Relaxed crystal structures

AgAuCl4 (C2/c), relaxed in HSE06+D3:
{"group": "C2/c", "cell": {"a": 12.311, "b": 4.131, "c": 13.007, "beta": 119.23}, "sites": [["Ag", "4e", 0, 0.4908, 0.25], ["Au", "4a", 0, 0, 0], ["Cl", "8f", 0.1198, 0.0183, 0.4102], ["Cl", "8f", 0.1401, 0.3224, 0.6491]]}

Cs2AgBiCl6 (Fm-3m), relaxed in HSE06+D3:
{"group": "Fm-3m", "cell": {"a": 10.709}, "sites": [["Cs", "8c", 0.25, 0.25, 0.25], ["Ag", "4b", 0.5, 0.5, 0.5], ["Bi", "4a", 0, 0, 0], ["Cl", "24e", 0.2501, 0, 0]]}

Cs2AgSbCl6 (Fm-3m), relaxed in HSE06+D3:
{"group": "Fm-3m", "cell": {"a": 10.606}, "sites": [["Cs", "8c", 0.25, 0.25, 0.25], ["Ag", "4b", 0.5, 0.5, 0.5], ["Sb", "4a", 0, 0, 0], ["Cl", "24e", 0.2473, 0, 0]]}

CsAgCl2 (Cmcm), relaxed in HSE06+D3:
{"group": "Cmcm", "cell": {"a": 4.298, "b": 19.08, "c": 5.598}, "sites": [["Cs", "4c", 0, 0.0826, 0.25], ["Ag", "4c", 0, 0.3004, 0.25], ["Cl", "4c", 0, 0.7222, 0.25], ["Cl", "4c", 0, 0.4322, 0.25]]}

Rb2AgBiCl6 (Fm-3m), relaxed in HSE06+D3:
{"group": "Fm-3m", "cell": {"a": 10.64}, "sites": [["Rb", "8c", 0.25, 0.25, 0.25], ["Ag", "4b", 0.5, 0.5, 0.5], ["Bi", "4a", 0, 0, 0], ["Cl", "24e", 0.2508, 0, 0]]}

NaAgCl2 (P4/mmm), relaxed in HSE06+D3:
{"group": "P4/mmm", "cell": {"a": 3.892, "c": 5.498}, "sites": [["Ag", "1a", 0, 0, 0], ["Na", "1d", 0.5, 0.5, 0.5], ["Cl", "1c", 0.5, 0.5, 0], ["Cl", "1b", 0, 0, 0.5]]}

Cs2AgAsCl6 (Fm-3m), relaxed in HSE06+D3:
{"group": "Fm-3m", "cell": {"a": 10.334}, "sites": [["Cs", "8c", 0.25, 0.25, 0.25], ["Ag", "4b", 0.5, 0.5, 0.5], ["As", "4a", 0, 0, 0], ["Cl", "24e", 0.2399, 0, 0]]}
